Relaxed point defects in Pd13Mg3Si2 (P4/mmm)

Each is one defect in a periodic cell, named by the atoms that it adds and removes. Nearby atoms may have rearranged, and its site needn't be the most stable one. Unless it was free, the lattice is the bulk crystal's, which may come from another functional.

One interstitial H atom (HMg12Pd52Si8), relaxed in r2SCAN with the lattice free:
73
Lattice="7.8763 0 0 7.8763 7.8763 0 -19.6908 -19.6908 17.7468" pbc="T T T"
Mg -1.95 -1.991 1.994
Mg 1.977 -1.991 1.994
Pd 0.014 -0.016 1.958
Pd 3.952 -0.016 1.968
Mg 1.977 1.958 1.994
Mg 5.927 1.958 1.994
Pd 3.952 3.922 1.958
Pd 7.89 3.922 1.951
Pd -1.954 -3.955 3.996
Pd 1.982 -3.955 3.996
Pd 0.014 -1.987 3.996
Pd 3.952 -1.986 3.995
Pd 1.982 -0.016 3.995
Pd 5.921 -0.016 3.995
Pd 3.952 1.953 3.995
Pd 7.89 1.954 3.996
Si -3.925 -3.955 5.412
Si 0.014 -3.955 5.414
Si 0.014 -0.016 5.412
Si 3.952 -0.016 5.411
Pd -3.925 -5.923 6.832
Pd 0.014 -5.924 6.833
Pd -1.956 -3.955 6.833
Pd 1.983 -3.955 6.833
Pd 0.014 -1.985 6.833
Pd 3.952 -1.986 6.832
Pd 1.982 -0.016 6.832
Pd 5.921 -0.016 6.832
Pd -7.863 -7.893 8.854
Pd -3.925 -7.893 8.852
Mg -5.894 -5.924 8.854
Mg -1.955 -5.924 8.854
Pd -3.925 -3.955 8.854
Pd 0.014 -3.955 8.855
Mg -1.955 -1.985 8.854
Mg 1.983 -1.985 8.854
Pd -9.832 -11.831 10.876
Pd -5.893 -11.831 10.876
Pd -7.863 -9.861 10.876
Pd -3.925 -9.862 10.874
Pd -5.894 -7.893 10.874
Pd -1.955 -7.893 10.874
Pd -3.925 -5.923 10.874
Pd 0.014 -5.924 10.876
Si -11.801 -11.831 12.296
Si -7.863 -11.831 12.297
Si -7.863 -7.893 12.296
Si -3.925 -7.893 12.294
Pd -11.801 -13.801 13.712
Pd -7.863 -13.8 13.713
Pd -9.832 -11.831 13.713
Pd -5.893 -11.831 13.713
Pd -7.863 -9.862 13.713
Pd -3.925 -9.861 13.712
Pd -5.892 -7.893 13.712
Pd -1.957 -7.893 13.712
Mg -13.764 -13.806 15.713
Mg -9.837 -13.806 15.713
Pd -7.863 -11.831 15.739
Mg -9.837 -9.856 15.713
Mg -5.888 -9.856 15.713
Pd -15.739 -15.769 15.75
Pd -11.801 -15.769 15.757
Pd -11.801 -11.831 15.75
Pd -15.739 -17.714 17.727
Pd -11.801 -17.736 17.727
Pd -13.768 -15.769 17.727
Pd -9.834 -15.769 17.727
Pd -11.801 -13.802 17.727
Pd -7.863 -13.824 17.727
Pd -9.856 -11.831 17.727
H -7.863 -11.831 17.727
Pd -5.87 -11.831 17.727
